Relaxed structures from a DFT study of SiH2(NHtBu)2 adsorbed on bare monoclinic HfO2(-111)

They can include metastable forms and reference structures, such as a clean host or a free molecule. Learned potentials proposed many of the starting structures, and made any amorphous part.

A slab (C8H22Hf36N2O72Si), relaxed in r2SCAN+rVV10 with the first 36 atoms held:
141
Lattice="11.8704 0 0 -4.9449 11.0328 0 0 0 33" pbc="T T F"
O 7.925 3.174 5
O 2.319 6.852 5
O -3.286 10.529 5
O 10.59 0.415 5.448
O 4.985 4.093 5.448
O -0.62 7.771 5.448
O 4.385 0.5 5.553
O -1.22 4.177 5.553
O 5.045 7.855 5.553
O 8.164 0.628 5.949
Hf 9.442 2.306 5.904
O 2.559 4.306 5.949
Hf 3.837 5.984 5.904
O -3.046 7.983 5.949
Hf -1.768 9.662 5.904
O 1.771 1.988 6.135
O 8.036 5.665 6.135
O 2.431 9.343 6.135
Hf 3.791 2.556 6.16
Hf -1.815 6.234 6.16
Hf 4.451 9.911 6.16
Hf 6.25 0.095 6.445
Hf 0.579 0.316 6.425
Hf 0.645 3.773 6.445
Hf 6.844 3.994 6.425
Hf 6.91 7.45 6.445
Hf 1.239 7.671 6.425
O 5.826 2.099 6.943
O 0.221 5.776 6.943
O 6.486 9.454 6.943
O -0.571 2.208 7.154
O 5.695 5.886 7.154
O 0.089 9.564 7.154
O 8.513 3.061 7.492
O 2.908 6.738 7.492
O -2.697 10.416 7.492
O 3.73 2.904 8.134
O -1.87 6.568 8.125
O 4.399 10.241 8.127
O 6.637 0.17 8.497
O 1.04 3.853 8.501
O 7.29 7.538 8.496
O 0.233 0.268 8.731
O 6.49 3.951 8.734
O 0.889 7.613 8.735
Hf 5.474 2.036 9.039
Hf -0.108 5.694 9.034
Hf 6.148 9.376 9.028
O 4.215 0.427 9.185
O -1.386 4.107 9.192
O 4.87 7.787 9.215
Hf -0.28 2.243 9.27
Hf 5.974 5.928 9.302
Hf 0.375 9.588 9.262
Hf 8.54 3.543 9.486
Hf 2.932 7.191 9.513
Hf -2.667 10.9 9.494
O 9.647 1.669 9.563
O 4.04 5.351 9.594
O -1.57 9.027 9.564
Hf 8.374 0.084 9.72
Hf -2.838 7.438 9.723
Hf 2.781 3.753 9.783
O 8.021 5.521 10.044
O 1.766 1.843 10.067
O 2.435 9.175 10.05
O 7.233 1.928 10.252
O 1.613 5.594 10.289
O -3.995 9.274 10.275
O 4.509 2.868 10.643
O -1.114 6.559 10.622
O 5.191 10.251 10.636
O -0.265 2.704 11.282
O 5.995 6.421 11.319
O 0.399 10.055 11.265
O 8.854 3.564 11.6
O -2.377 10.903 11.598
O 3.231 7.231 11.701
O 8.031 0.018 11.796
O -3.18 7.369 11.823
O 2.457 3.693 11.903
Hf 1.411 1.794 12.347
Hf 7.623 2.006 12.297
Hf 7.668 5.457 12.307
Hf 2.076 9.136 12.303
Hf -3.59 9.369 12.319
Hf 1.959 5.706 12.404
O 0.231 0.128 12.621
O 6.509 3.768 12.553
Hf -1.171 6.896 12.586
O 0.831 7.49 12.558
Hf 5.13 10.636 12.588
Hf 4.501 3.11 12.694
O 0.038 5.154 12.744
O 5.708 1.418 12.766
Hf -1.196 3.482 12.856
O 6.38 8.866 12.912
Hf -0.538 10.778 12.855
Hf 5.104 7.268 12.959
O 9.477 1.6 13.22
O 3.951 5.23 13.233
O -1.746 8.959 13.235
O 3.262 1.588 13.333
O -2.357 5.358 13.327
O 3.935 9.122 13.273
O 0.334 2.628 13.772
O 6.638 6.247 13.789
O 1.004 9.944 13.76
H 2.163 5.798 14.448
H 5.766 4.359 14.618
Si 3.655 5.211 14.946
H 6.447 1.542 15.005
N 4.926 3.869 14.951
H 2.301 8.549 15.225
N 4.429 6.784 15.313
H 7.405 2.998 15.423
H 4.63 9.522 15.417
H 5.412 6.584 15.509
H 4.033 1.4 15.656
C 6.634 2.298 15.769
C 5.35 3.053 16.132
H 2.881 4.686 16.11
C 2.479 8.065 16.183
H 1.849 7.176 16.254
C 4.808 8.981 16.344
C 3.946 7.72 16.394
H 5.87 8.729 16.413
C 4.254 2.057 16.497
H 7.032 1.786 16.647
H 3.33 2.569 16.768
H 2.159 8.762 16.96
H 6.404 4.707 17.061
H 4.56 9.636 17.181
H 4.574 1.448 17.345
C 5.65 3.96 17.324
H 4.75 4.472 17.657
C 4.116 7.079 17.773
H 3.496 6.187 17.872
H 5.157 6.808 17.96
H 6.034 3.374 18.162
H 3.809 7.788 18.544

A slab (C8H22Hf36N2O72Si), relaxed in r2SCAN+rVV10 with the first 36 atoms held:
141
Lattice="11.8704 0 0 -4.9449 11.0328 0 0 0 33" pbc="T T F"
O 7.925 3.174 5
O 2.319 6.852 5
O -3.286 10.529 5
O 10.59 0.415 5.448
O 4.985 4.093 5.448
O -0.62 7.771 5.448
O 4.385 0.5 5.553
O -1.22 4.177 5.553
O 5.045 7.855 5.553
O 8.164 0.628 5.949
Hf 9.442 2.306 5.904
O 2.559 4.306 5.949
Hf 3.837 5.984 5.904
O -3.046 7.983 5.949
Hf -1.768 9.662 5.904
O 1.771 1.988 6.135
O 8.036 5.665 6.135
O 2.431 9.343 6.135
Hf 3.791 2.556 6.16
Hf -1.815 6.234 6.16
Hf 4.451 9.911 6.16
Hf 6.25 0.095 6.445
Hf 0.579 0.316 6.425
Hf 0.645 3.773 6.445
Hf 6.844 3.994 6.425
Hf 6.91 7.45 6.445
Hf 1.239 7.671 6.425
O 5.826 2.099 6.943
O 0.221 5.776 6.943
O 6.486 9.454 6.943
O -0.571 2.208 7.154
O 5.695 5.886 7.154
O 0.089 9.564 7.154
O 8.513 3.061 7.492
O 2.908 6.738 7.492
O -2.697 10.416 7.492
O 3.729 2.916 8.142
O -1.867 6.577 8.12
O 4.403 10.256 8.128
O 6.639 0.172 8.498
O 1.045 3.852 8.503
O 7.29 7.535 8.49
O 0.239 0.28 8.735
O 6.494 3.946 8.726
O 0.888 7.612 8.74
Hf 5.462 2.039 9.046
Hf -0.099 5.691 9.045
Hf 6.142 9.376 9.027
O 4.209 0.43 9.161
O -1.39 4.105 9.173
O 4.866 7.79 9.209
Hf -0.275 2.254 9.271
Hf 5.98 5.919 9.259
Hf 0.377 9.589 9.261
Hf 8.544 3.542 9.483
Hf 2.922 7.179 9.52
Hf -2.667 10.912 9.488
O 9.652 1.672 9.582
O 4.051 5.354 9.586
O -1.563 9.03 9.585
Hf 8.373 0.086 9.723
Hf -2.832 7.434 9.717
Hf 2.787 3.77 9.815
O 8.018 5.518 10.044
O 2.444 9.174 10.049
O 1.769 1.863 10.093
O 7.231 1.927 10.262
O 1.614 5.583 10.299
O -3.993 9.28 10.259
O -1.149 6.518 10.619
O 5.182 10.245 10.642
O 4.516 2.869 10.664
O 0.434 10.136 11.241
O -0.247 2.76 11.278
O 6.017 6.434 11.266
O 8.841 3.572 11.599
O -2.373 10.915 11.578
O 3.245 7.208 11.694
O 8.041 0.012 11.816
O -3.182 7.381 11.823
O 2.513 3.758 11.965
Hf 7.624 2.012 12.302
Hf 7.68 5.468 12.312
O 0.794 7.53 12.335
Hf 2.082 9.145 12.285
Hf -3.59 9.394 12.294
Hf 1.416 1.821 12.354
Hf 1.933 5.75 12.496
O 0.231 0.155 12.612
O 6.513 3.787 12.619
Hf -1.18 6.928 12.587
Hf 5.125 10.628 12.599
Hf 4.538 3.128 12.748
O 5.717 1.426 12.784
Hf -1.206 3.495 12.85
O 0.032 5.182 12.789
Hf 5.146 7.256 12.832
O 6.373 8.892 12.844
Hf -0.541 10.796 12.827
O 9.481 1.613 13.213
O -1.751 8.989 13.206
O 3.259 1.571 13.322
O -2.373 5.359 13.32
O 3.938 9.084 13.322
O 3.993 5.335 13.433
O 6.622 6.338 13.744
O 0.979 9.895 13.748
O 0.314 2.636 13.775
H 2.675 7.249 14.635
N 2.16 6.368 14.727
H 0.039 8.072 14.664
H 2.321 3.998 14.947
H -0.724 6.407 14.866
H 7.093 1.998 14.973
Si 3.472 4.941 15.017
N 4.613 3.401 15.074
H 7.185 4.451 15.166
H 3.955 2.645 15.263
C -0.138 7.219 15.322
H 5.775 1.057 15.669
C 6.441 1.904 15.847
C 1.184 6.651 15.843
H 0.469 4.596 15.998
C 5.684 3.206 16.112
C 6.683 4.353 16.126
H 4.06 5.606 16.208
H -0.751 7.579 16.153
H 1.969 8.636 16.209
H 6.214 5.311 16.34
C 0.868 5.384 16.639
H 7.086 1.664 16.696
C 1.82 7.702 16.758
H 7.435 4.16 16.896
H 2.783 7.354 17.135
H 1.744 4.99 17.158
H 0.12 5.629 17.397
H 4.312 2.241 17.499
C 5.004 3.088 17.483
H 1.172 7.91 17.612
H 4.444 3.994 17.72
H 5.746 2.933 18.269

A slab (C8H22Hf36N2O72Si), relaxed in r2SCAN+rVV10 with the first 36 atoms held:
141
Lattice="11.8704 0 0 -4.9449 11.0328 0 0 0 33" pbc="T T F"
O 7.925 3.174 5
O 2.319 6.852 5
O -3.286 10.529 5
O 10.59 0.415 5.448
O 4.985 4.093 5.448
O -0.62 7.771 5.448
O 4.385 0.5 5.553
O -1.22 4.177 5.553
O 5.045 7.855 5.553
O 8.164 0.628 5.949
Hf 9.442 2.306 5.904
O 2.559 4.306 5.949
Hf 3.837 5.984 5.904
O -3.046 7.983 5.949
Hf -1.768 9.662 5.904
O 1.771 1.988 6.135
O 8.036 5.665 6.135
O 2.431 9.343 6.135
Hf 3.791 2.556 6.16
Hf -1.815 6.234 6.16
Hf 4.451 9.911 6.16
Hf 6.25 0.095 6.445
Hf 0.579 0.316 6.425
Hf 0.645 3.773 6.445
Hf 6.844 3.994 6.425
Hf 6.91 7.45 6.445
Hf 1.239 7.671 6.425
O 5.826 2.099 6.943
O 0.221 5.776 6.943
O 6.486 9.454 6.943
O -0.571 2.208 7.154
O 5.695 5.886 7.154
O 0.089 9.564 7.154
O 8.513 3.061 7.492
O 2.908 6.738 7.492
O -2.697 10.416 7.492
O 3.736 2.89 8.131
O -1.874 6.576 8.135
O 4.396 10.261 8.119
O 6.637 0.188 8.495
O 1.031 3.853 8.503
O 7.3 7.517 8.492
O 0.223 0.28 8.732
O 6.496 3.943 8.73
O 0.891 7.62 8.735
Hf 5.479 2.014 9.031
Hf -0.124 5.713 9.023
Hf 6.173 9.374 9.034
O 4.211 0.426 9.199
O -1.389 4.107 9.209
O 4.88 7.784 9.189
Hf -0.294 2.25 9.304
Hf 5.984 5.921 9.267
Hf 0.379 9.604 9.282
Hf 8.535 3.546 9.487
Hf 2.941 7.22 9.498
Hf -2.687 10.845 9.495
O 9.642 1.685 9.597
O 4.038 5.346 9.566
O -1.545 9.021 9.579
Hf 8.373 0.076 9.723
Hf 2.774 3.77 9.728
Hf -2.857 7.469 9.777
O 2.431 9.191 10.04
O 1.775 1.818 10.052
O 8.03 5.521 10.058
O -3.978 9.28 10.235
O 7.222 1.934 10.283
O 1.616 5.597 10.28
O 4.521 2.884 10.639
O -1.089 6.552 10.636
O 5.149 10.231 10.596
O -0.22 2.736 11.343
O 5.99 6.385 11.276
O 0.452 10.139 11.28
O 8.853 3.584 11.63
O 3.247 7.235 11.617
O -2.371 10.934 11.631
O 8.044 0.006 11.826
O 2.43 3.664 11.815
O -3.187 7.392 11.866
Hf 1.515 1.696 12.204
Hf 7.612 1.994 12.321
Hf 7.664 5.505 12.322
Hf 2.02 5.659 12.33
Hf 2.086 9.137 12.344
O 0.182 0.169 12.495
Hf 5.141 10.566 12.548
Hf 4.487 3.242 12.603
O 6.503 3.808 12.592
Hf -1.099 6.902 12.581
O 0.923 7.436 12.621
Hf -3.538 9.395 12.571
O 6.323 8.83 12.714
O 5.732 1.494 12.894
Hf -1.306 3.527 12.865
O 0.126 5.092 12.943
Hf 5.081 7.191 12.853
Hf -0.511 10.815 12.891
O -1.479 8.879 12.993
O 9.539 1.602 13.158
O 3.865 5.255 13.235
O 3.295 1.709 13.293
O -2.342 5.377 13.285
O 3.926 9.044 13.335
O 6.599 6.308 13.777
O 1.031 9.955 13.786
O 0.45 2.495 13.875
N -3.343 10.022 14.556
H 7.718 3.085 14.833
H -4.072 10.698 14.764
H -1.261 8.162 15.231
Si -0.164 2.197 15.338
N -1.418 3.446 15.341
H 8.46 1.571 15.439
H -2.926 7.523 15.382
H 11.05 0.872 15.476
H -0.968 4.354 15.469
H 8.474 5.29 15.568
H -0.759 10.488 15.553
C 8.139 2.576 15.709
C -2.187 8.206 15.809
C -2.744 9.632 15.842
H 2.977 0.605 16.178
C -1.619 10.604 16.225
C 9.278 3.409 16.292
H 0.842 2.359 16.416
H 7.332 2.501 16.44
C 8.797 4.838 16.505
H 7.216 9.005 16.646
H -1.961 7.876 16.826
H -2.278 5.452 16.936
C -3.838 9.679 16.916
H -4.242 10.691 17.01
H 7.954 4.848 17.199
H -1.241 10.405 17.232
H 10.042 1.771 17.518
C 9.722 2.811 17.629
H -3.447 9.383 17.892
H -1.324 3.386 18.055
H 8.896 2.824 18.341

The free adsorbate (C8H22N2Si), relaxed in r2SCAN+rVV10:
33
C8H22N2Si
Si -0.956 -0.21 -1.025
H -1.657 -0.14 -2.339
H -1.993 -0.427 0.025
C 1.089 -1.524 1.007
C 0.798 -2.352 -0.241
C -0.109 -3.532 0.128
C 2.11 -2.876 -0.826
N 0.144 -1.507 -1.252
H 1.579 -2.146 1.757
H 1.737 -0.679 0.772
H 0.168 -1.131 1.445
H -0.334 -4.132 -0.757
H 0.367 -4.183 0.866
H -1.052 -3.17 0.542
H 1.921 -3.455 -1.734
H 2.623 -3.526 -0.115
H 2.77 -2.046 -1.083
H 0.018 -2.006 -2.122
C -1.974 2.803 -0.283
C -0.592 2.362 0.207
C -0.666 1.997 1.694
C 0.4 3.505 0.013
N -0.116 1.21 -0.572
H -1.935 3.071 -1.34
H -2.704 1.999 -0.161
H -2.331 3.665 0.284
H -1.353 1.163 1.849
H 0.318 1.699 2.06
H -1.018 2.843 2.29
H 0.46 3.788 -1.04
H 1.397 3.21 0.352
H 0.096 4.382 0.587
H 0.793 1.347 -0.985
